Relaxed surfaces of CaSeO3 (P21/c)

Miller indices refer to the conventional cell with roughly a = 6.4 Å, b = 6.8 Å, c = 8.2 Å, beta = 127.0°. A slab's termination, or an adsorbate's site, needn't be the most stable one. Unless it was free, the lattice is the bulk crystal's, which may come from another functional.

A (100) slab (8 Ca, 24 O and 8 Se atoms), relaxed in r2SCAN:
40
Lattice="6.7946 0 0 0 8.1858 0 0 0 24.1612" pbc="T T F"
O 0.339 1.045 7.695
Se 2.406 3.599 7.668
O 3.058 5.138 7.695
Se 0.992 7.692 7.668
O 3.618 2.596 8.337
O 6.573 6.688 8.337
Ca 5.886 2.476 8.936
Ca 4.306 6.569 8.936
O 1.307 3.586 9.023
O 2.09 7.679 9.023
O 4.635 0.496 10.036
O 5.557 4.588 10.036
Ca 2.495 1.602 10.211
Ca 0.902 5.695 10.211
O 0.174 1.367 10.699
O 3.224 5.46 10.699
Se 5.673 0.536 11.411
Se 4.519 4.629 11.411
O 3.997 3.022 11.535
O 6.195 7.115 11.535
O 2.797 0.851 12.626
O 0.6 4.944 12.626
Se 1.121 3.338 12.75
Se 2.276 7.431 12.75
O 6.621 2.507 13.462
O 3.571 6.6 13.462
Ca 4.3 2.271 13.95
Ca 5.892 6.364 13.95
O 2.16 3.378 14.126
O 1.238 7.471 14.126
O 5.488 0.288 15.138
O 4.704 4.381 15.138
Ca 0.909 1.397 15.225
Ca 2.488 5.49 15.225
O 3.176 1.278 15.825
O 0.221 5.371 15.825
Se 4.389 0.275 16.494
O 6.455 2.829 16.467
Se 5.803 4.368 16.494
O 3.736 6.922 16.467
